Relaxed crystal structures

Ba2H2S (P-3m1), relaxed in r2SCAN+rVV10:
{"group": "P-3m1", "cell": {"a": 4.489, "c": 7.318}, "sites": [["Ba", "2d", "1/3", "2/3", 0.2515], ["H", "2d", "1/3", "2/3", 0.6208], ["S", "1a", 0, 0, 0]]}
